Relaxed structures from a DFT study of SiCl4 adsorbed on Si-terminated MnP-type RhSi(011) (axes b < a < c)

They can include metastable forms and reference structures, such as a clean host or a free molecule. Learned potentials proposed many of the starting structures, and made any amorphous part.

A slab (Cl4Rh48Si49), relaxed in rev-vdW-DF2 with the first 48 atoms held:
101
Lattice="13.2151 0 0 -5.5688 11.9845 0 0 0 25" pbc="T T F"
Si 12.645 1.027 6
Si 5.431 1.414 6
Si 7.949 4.023 6
Si 0.735 4.41 6
Si 3.253 7.019 6
Si 9.255 7.406 6
Si -1.443 10.016 6
Si 4.559 10.403 6
Rh 10.353 0.718 6.726
Rh 1.421 2.201 6.726
Rh 5.657 3.714 6.726
Rh 9.94 5.197 6.726
Rh 0.961 6.71 6.726
Rh 5.244 8.194 6.726
Rh -3.735 9.707 6.726
Rh 0.548 11.19 6.726
Rh 3.475 0.243 6.992
Rh 7.711 1.756 6.992
Rh -1.221 3.239 6.992
Rh 3.015 4.752 6.992
Rh 7.298 6.235 6.992
Rh -1.681 7.748 6.992
Rh 2.602 9.231 6.992
Rh 6.838 10.744 6.992
Si 3.701 2.543 7.718
Si 9.702 2.93 7.718
Si -0.995 5.539 7.718
Si 5.006 5.926 7.718
Si 7.524 8.535 7.718
Si 0.31 8.922 7.718
Si 2.828 11.531 7.718
Si -4.386 11.918 7.718
Si 0.161 2.173 8.795
Si 6.162 2.559 8.795
Si 8.68 5.169 8.795
Si 1.466 5.556 8.795
Si 3.984 8.165 8.795
Si -3.23 8.552 8.795
Si -0.712 11.161 8.795
Si 5.289 11.548 8.795
Rh 6.848 0.35 9.521
Rh 11.084 1.863 9.521
Rh 2.152 3.346 9.521
Rh 6.388 4.859 9.521
Rh -2.544 6.343 9.521
Rh 1.692 7.856 9.521
Rh 5.975 9.339 9.521
Rh -3.004 10.852 9.521
Rh 4.223 1.395 9.731
Rh 8.442 2.919 9.731
Rh -0.474 4.39 9.729
Rh 3.746 5.917 9.729
Rh 8.045 7.388 9.732
Rh -0.949 8.912 9.731
Rh 3.351 10.385 9.73
Rh 7.569 11.909 9.732
Si 9.126 0.709 10.486
Si 1.929 1.085 10.485
Si 4.432 3.705 10.481
Si 10.448 4.081 10.484
Si -0.264 6.696 10.489
Si 5.751 7.078 10.487
Si 8.253 9.698 10.485
Si 1.058 10.074 10.482
Si 5.625 0.479 11.664
Si 11.714 0.808 11.665
Si 0.927 3.475 11.66
Si 7.02 3.802 11.662
Si 9.443 6.469 11.662
Si 2.323 6.801 11.662
Si 4.75 9.467 11.665
Si -2.376 9.794 11.664
Rh 3.323 0.181 12.267
Rh 7.72 1.592 12.27
Rh -1.372 3.18 12.266
Rh 3.026 4.588 12.257
Rh 7.145 6.174 12.27
Rh -1.675 7.582 12.264
Rh 2.449 9.173 12.266
Rh 6.846 10.582 12.269
Rh 0.724 1.184 12.51
Rh 5.025 2.653 12.506
Rh 9.243 4.176 12.507
Rh 0.331 5.653 12.523
Rh 4.547 7.174 12.512
Rh 8.847 8.645 12.508
Rh -0.151 10.173 12.503
Rh 4.153 11.643 12.509
Si 9.947 1.964 13.048
Si 2.723 2.357 13.041
Si 5.252 4.956 13.04
Si -1.982 5.357 13.044
Si 0.548 7.966 13.033
Si 6.545 8.351 13.047
Si -4.142 10.953 13.046
Si 1.848 11.346 13.049
Cl 0.825 4.612 15.746
Cl 3.345 6.793 15.944
Cl 0.223 7.8 16.46
Si 1.539 6.258 16.715
Cl 1.726 5.851 18.699

A slab (Cl4Rh48Si49), relaxed in rev-vdW-DF2 with the first 48 atoms held:
101
Lattice="13.2151 0 0 -5.5688 11.9845 0 0 0 25" pbc="T T F"
Si 12.645 1.027 6
Si 5.431 1.414 6
Si 7.949 4.023 6
Si 0.735 4.41 6
Si 3.253 7.019 6
Si 9.255 7.406 6
Si -1.443 10.016 6
Si 4.559 10.403 6
Rh 10.353 0.718 6.726
Rh 1.421 2.201 6.726
Rh 5.657 3.714 6.726
Rh 9.94 5.197 6.726
Rh 0.961 6.71 6.726
Rh 5.244 8.194 6.726
Rh -3.735 9.707 6.726
Rh 0.548 11.19 6.726
Rh 3.475 0.243 6.992
Rh 7.711 1.756 6.992
Rh -1.221 3.239 6.992
Rh 3.015 4.752 6.992
Rh 7.298 6.235 6.992
Rh -1.681 7.748 6.992
Rh 2.602 9.231 6.992
Rh 6.838 10.744 6.992
Si 3.701 2.543 7.718
Si 9.702 2.93 7.718
Si -0.995 5.539 7.718
Si 5.006 5.926 7.718
Si 7.524 8.535 7.718
Si 0.31 8.922 7.718
Si 2.828 11.531 7.718
Si -4.386 11.918 7.718
Si 0.161 2.173 8.795
Si 6.162 2.559 8.795
Si 8.68 5.169 8.795
Si 1.466 5.556 8.795
Si 3.984 8.165 8.795
Si -3.23 8.552 8.795
Si -0.712 11.161 8.795
Si 5.289 11.548 8.795
Rh 6.848 0.35 9.521
Rh 11.084 1.863 9.521
Rh 2.152 3.346 9.521
Rh 6.388 4.859 9.521
Rh -2.544 6.343 9.521
Rh 1.692 7.856 9.521
Rh 5.975 9.339 9.521
Rh -3.004 10.852 9.521
Rh 4.222 1.395 9.731
Rh 8.442 2.921 9.727
Rh -0.474 4.392 9.732
Rh 3.746 5.915 9.732
Rh 8.047 7.388 9.729
Rh -0.95 8.912 9.732
Rh 3.35 10.383 9.73
Rh 7.569 11.908 9.731
Si 9.129 0.708 10.476
Si 1.929 1.085 10.485
Si 4.431 3.702 10.489
Si 10.446 4.081 10.49
Si -0.266 6.701 10.485
Si 5.752 7.079 10.483
Si 8.254 9.697 10.485
Si 1.056 10.073 10.486
Si 5.622 0.477 11.661
Si 11.717 0.807 11.663
Si 0.926 3.473 11.663
Si 7.019 3.805 11.66
Si 9.448 6.469 11.664
Si 2.322 6.799 11.664
Si 4.752 9.465 11.663
Si -2.373 9.796 11.665
Rh 7.722 1.591 12.249
Rh 3.324 0.183 12.27
Rh -1.374 3.178 12.272
Rh 3.023 4.587 12.271
Rh 7.147 6.178 12.263
Rh -1.672 7.585 12.27
Rh 2.45 9.17 12.268
Rh 6.847 10.581 12.269
Rh 0.725 1.18 12.509
Rh 5.028 2.655 12.517
Rh 9.242 4.178 12.518
Rh 0.329 5.649 12.508
Rh 4.547 7.175 12.507
Rh 8.849 8.645 12.508
Rh -0.148 10.171 12.51
Rh 4.152 11.64 12.501
Si 9.947 1.959 13.037
Si 2.718 2.359 13.045
Si 5.248 4.965 13.037
Si -1.973 5.354 13.05
Si 0.555 7.956 13.046
Si 6.545 8.35 13.047
Si -4.141 10.951 13.048
Si 1.851 11.346 13.04
Cl 5.714 1.598 15.805
Cl 7.726 4.256 15.758
Cl 8.95 1.259 16.53
Si 7.326 2.484 16.686
Cl 6.921 2.82 18.652

A slab (Cl4Rh48Si49), relaxed in rev-vdW-DF2 with the first 48 atoms held:
101
Lattice="13.2151 0 0 -5.5688 11.9845 0 0 0 25" pbc="T T F"
Si 12.645 1.027 6
Si 5.431 1.414 6
Si 7.949 4.023 6
Si 0.735 4.41 6
Si 3.253 7.019 6
Si 9.255 7.406 6
Si -1.443 10.016 6
Si 4.559 10.403 6
Rh 10.353 0.718 6.726
Rh 1.421 2.201 6.726
Rh 5.657 3.714 6.726
Rh 9.94 5.197 6.726
Rh 0.961 6.71 6.726
Rh 5.244 8.194 6.726
Rh -3.735 9.707 6.726
Rh 0.548 11.19 6.726
Rh 3.475 0.243 6.992
Rh 7.711 1.756 6.992
Rh -1.221 3.239 6.992
Rh 3.015 4.752 6.992
Rh 7.298 6.235 6.992
Rh -1.681 7.748 6.992
Rh 2.602 9.231 6.992
Rh 6.838 10.744 6.992
Si 3.701 2.543 7.718
Si 9.702 2.93 7.718
Si -0.995 5.539 7.718
Si 5.006 5.926 7.718
Si 7.524 8.535 7.718
Si 0.31 8.922 7.718
Si 2.828 11.531 7.718
Si -4.386 11.918 7.718
Si 0.161 2.173 8.795
Si 6.162 2.559 8.795
Si 8.68 5.169 8.795
Si 1.466 5.556 8.795
Si 3.984 8.165 8.795
Si -3.23 8.552 8.795
Si -0.712 11.161 8.795
Si 5.289 11.548 8.795
Rh 6.848 0.35 9.521
Rh 11.084 1.863 9.521
Rh 2.152 3.346 9.521
Rh 6.388 4.859 9.521
Rh -2.544 6.343 9.521
Rh 1.692 7.856 9.521
Rh 5.975 9.339 9.521
Rh -3.004 10.852 9.521
Rh 4.222 1.396 9.732
Rh 8.443 2.919 9.731
Rh -0.472 4.393 9.73
Rh 3.746 5.916 9.732
Rh 8.046 7.388 9.731
Rh -0.95 8.912 9.731
Rh 3.349 10.382 9.729
Rh 7.569 11.909 9.729
Si 9.128 0.703 10.489
Si 1.928 1.085 10.487
Si 4.429 3.705 10.485
Si 10.45 4.082 10.482
Si -0.265 6.701 10.486
Si 5.752 7.077 10.485
Si 8.255 9.697 10.48
Si 1.056 10.074 10.484
Si 5.62 0.477 11.662
Si 11.715 0.809 11.662
Si 0.927 3.475 11.664
Si 7.016 3.802 11.664
Si 9.448 6.471 11.664
Si 2.322 6.801 11.665
Si 4.75 9.468 11.661
Si -2.372 9.795 11.662
Rh 3.322 0.182 12.27
Rh 7.717 1.59 12.265
Rh -1.374 3.181 12.265
Rh 3.023 4.59 12.269
Rh 7.146 6.174 12.267
Rh -1.672 7.585 12.27
Rh 2.451 9.173 12.266
Rh 6.849 10.581 12.257
Rh 0.724 1.181 12.513
Rh 5.024 2.653 12.508
Rh 9.241 4.181 12.502
Rh 0.329 5.65 12.509
Rh 4.548 7.176 12.51
Rh 8.848 8.645 12.506
Rh -0.149 10.168 12.507
Rh 4.155 11.645 12.523
Si 9.94 1.974 13.032
Si 2.722 2.359 13.047
Si 5.25 4.96 13.045
Si -1.975 5.354 13.049
Si 0.556 7.957 13.048
Si 6.546 8.349 13.04
Si -4.139 10.948 13.04
Si 1.842 11.349 13.045
Cl 4.68 10.638 15.753
Cl 12.783 0.821 15.942
Cl 9.666 1.849 16.451
Si 10.973 0.301 16.714
Cl 5.587 11.888 18.7

A slab (Cl4Rh48Si49), relaxed in rev-vdW-DF2 with the first 48 atoms held:
101
Lattice="13.2151 0 0 -5.5688 11.9845 0 0 0 25" pbc="T T F"
Si 12.645 1.027 6
Si 5.431 1.414 6
Si 7.949 4.023 6
Si 0.735 4.41 6
Si 3.253 7.019 6
Si 9.255 7.406 6
Si -1.443 10.016 6
Si 4.559 10.403 6
Rh 10.353 0.718 6.726
Rh 1.421 2.201 6.726
Rh 5.657 3.714 6.726
Rh 9.94 5.197 6.726
Rh 0.961 6.71 6.726
Rh 5.244 8.194 6.726
Rh -3.735 9.707 6.726
Rh 0.548 11.19 6.726
Rh 3.475 0.243 6.992
Rh 7.711 1.756 6.992
Rh -1.221 3.239 6.992
Rh 3.015 4.752 6.992
Rh 7.298 6.235 6.992
Rh -1.681 7.748 6.992
Rh 2.602 9.231 6.992
Rh 6.838 10.744 6.992
Si 3.701 2.543 7.718
Si 9.702 2.93 7.718
Si -0.995 5.539 7.718
Si 5.006 5.926 7.718
Si 7.524 8.535 7.718
Si 0.31 8.922 7.718
Si 2.828 11.531 7.718
Si -4.386 11.918 7.718
Si 0.161 2.173 8.795
Si 6.162 2.559 8.795
Si 8.68 5.169 8.795
Si 1.466 5.556 8.795
Si 3.984 8.165 8.795
Si -3.23 8.552 8.795
Si -0.712 11.161 8.795
Si 5.289 11.548 8.795
Rh 6.848 0.35 9.521
Rh 11.084 1.863 9.521
Rh 2.152 3.346 9.521
Rh 6.388 4.859 9.521
Rh -2.544 6.343 9.521
Rh 1.692 7.856 9.521
Rh 5.975 9.339 9.521
Rh -3.004 10.852 9.521
Rh 4.223 1.395 9.731
Rh 8.442 2.919 9.731
Rh -0.474 4.39 9.729
Rh 3.746 5.917 9.729
Rh 8.045 7.388 9.732
Rh -0.949 8.912 9.732
Rh 3.351 10.385 9.73
Rh 7.569 11.909 9.732
Si 9.126 0.709 10.486
Si 1.929 1.085 10.485
Si 4.432 3.705 10.48
Si 10.448 4.081 10.484
Si -0.264 6.696 10.489
Si 5.751 7.077 10.487
Si 8.253 9.698 10.485
Si 1.058 10.074 10.482
Si 5.625 0.479 11.664
Si 11.714 0.808 11.665
Si 0.927 3.475 11.661
Si 7.02 3.802 11.662
Si 9.443 6.469 11.662
Si 2.323 6.801 11.662
Si 4.75 9.467 11.665
Si -2.376 9.794 11.664
Rh 3.323 0.181 12.267
Rh 7.72 1.592 12.27
Rh -1.372 3.18 12.266
Rh 3.026 4.588 12.257
Rh 7.145 6.174 12.27
Rh -1.675 7.582 12.265
Rh 2.449 9.173 12.266
Rh 6.846 10.582 12.269
Rh 0.724 1.183 12.51
Rh 5.025 2.652 12.506
Rh 9.243 4.176 12.507
Rh 0.331 5.653 12.522
Rh 4.547 7.173 12.512
Rh 8.847 8.645 12.508
Rh -0.151 10.173 12.503
Rh 4.153 11.643 12.509
Si 9.947 1.964 13.048
Si 2.723 2.357 13.041
Si 5.252 4.956 13.04
Si -1.981 5.357 13.045
Si 0.548 7.966 13.033
Si 6.545 8.351 13.047
Si -4.142 10.953 13.045
Si 1.848 11.346 13.049
Cl 0.853 4.634 15.754
Cl 3.386 6.8 15.943
Cl 0.271 7.829 16.456
Si 1.576 6.28 16.717
Cl 1.763 5.88 18.702

A slab (Cl4Rh48Si49), relaxed in rev-vdW-DF2 with the first 48 atoms held:
101
Lattice="13.2151 0 0 -5.5688 11.9845 0 0 0 25" pbc="T T F"
Si 12.645 1.027 6
Si 5.431 1.414 6
Si 7.949 4.023 6
Si 0.735 4.41 6
Si 3.253 7.019 6
Si 9.255 7.406 6
Si -1.443 10.016 6
Si 4.559 10.403 6
Rh 10.353 0.718 6.726
Rh 1.421 2.201 6.726
Rh 5.657 3.714 6.726
Rh 9.94 5.197 6.726
Rh 0.961 6.71 6.726
Rh 5.244 8.194 6.726
Rh -3.735 9.707 6.726
Rh 0.548 11.19 6.726
Rh 3.475 0.243 6.992
Rh 7.711 1.756 6.992
Rh -1.221 3.239 6.992
Rh 3.015 4.752 6.992
Rh 7.298 6.235 6.992
Rh -1.681 7.748 6.992
Rh 2.602 9.231 6.992
Rh 6.838 10.744 6.992
Si 3.701 2.543 7.718
Si 9.702 2.93 7.718
Si -0.995 5.539 7.718
Si 5.006 5.926 7.718
Si 7.524 8.535 7.718
Si 0.31 8.922 7.718
Si 2.828 11.531 7.718
Si -4.386 11.918 7.718
Si 0.161 2.173 8.795
Si 6.162 2.559 8.795
Si 8.68 5.169 8.795
Si 1.466 5.556 8.795
Si 3.984 8.165 8.795
Si -3.23 8.552 8.795
Si -0.712 11.161 8.795
Si 5.289 11.548 8.795
Rh 6.848 0.35 9.521
Rh 11.084 1.863 9.521
Rh 2.152 3.346 9.521
Rh 6.388 4.859 9.521
Rh -2.544 6.343 9.521
Rh 1.692 7.856 9.521
Rh 5.975 9.339 9.521
Rh -3.004 10.852 9.521
Rh 4.222 1.395 9.73
Rh 8.442 2.919 9.731
Rh -0.474 4.391 9.73
Rh 3.746 5.917 9.727
Rh 8.045 7.388 9.732
Rh -0.95 8.911 9.732
Rh 3.35 10.385 9.73
Rh 7.569 11.908 9.732
Si 9.126 0.709 10.485
Si 1.929 1.084 10.485
Si 4.433 3.705 10.477
Si 10.448 4.081 10.484
Si -0.265 6.698 10.49
Si 5.75 7.077 10.489
Si 8.253 9.697 10.485
Si 1.057 10.074 10.483
Si 5.624 0.476 11.664
Si 11.714 0.807 11.665
Si 0.926 3.474 11.661
Si 7.02 3.803 11.663
Si 9.444 6.47 11.663
Si 2.323 6.801 11.66
Si 4.752 9.466 11.664
Si -2.374 9.794 11.664
Rh 3.026 4.588 12.25
Rh 3.323 0.181 12.268
Rh 7.72 1.592 12.269
Rh -1.372 3.179 12.268
Rh 7.145 6.174 12.271
Rh -1.673 7.584 12.271
Rh 2.451 9.174 12.264
Rh 6.847 10.581 12.27
Rh 0.724 1.183 12.509
Rh 5.025 2.652 12.501
Rh 9.243 4.176 12.508
Rh 0.331 5.651 12.518
Rh 4.546 7.174 12.516
Rh 8.847 8.645 12.508
Rh -0.149 10.171 12.507
Rh 4.153 11.642 12.508
Si 9.947 1.963 13.048
Si 2.723 2.358 13.039
Si 5.25 4.956 13.039
Si -1.98 5.355 13.043
Si 0.552 7.962 13.038
Si 6.546 8.35 13.05
Si -4.141 10.952 13.046
Si 1.849 11.346 13.047
Cl 0.886 4.536 15.76
Cl 2.931 7.17 15.784
Cl 4.1 4.149 16.551
Si 2.491 5.394 16.685
Cl 2.045 5.715 18.644
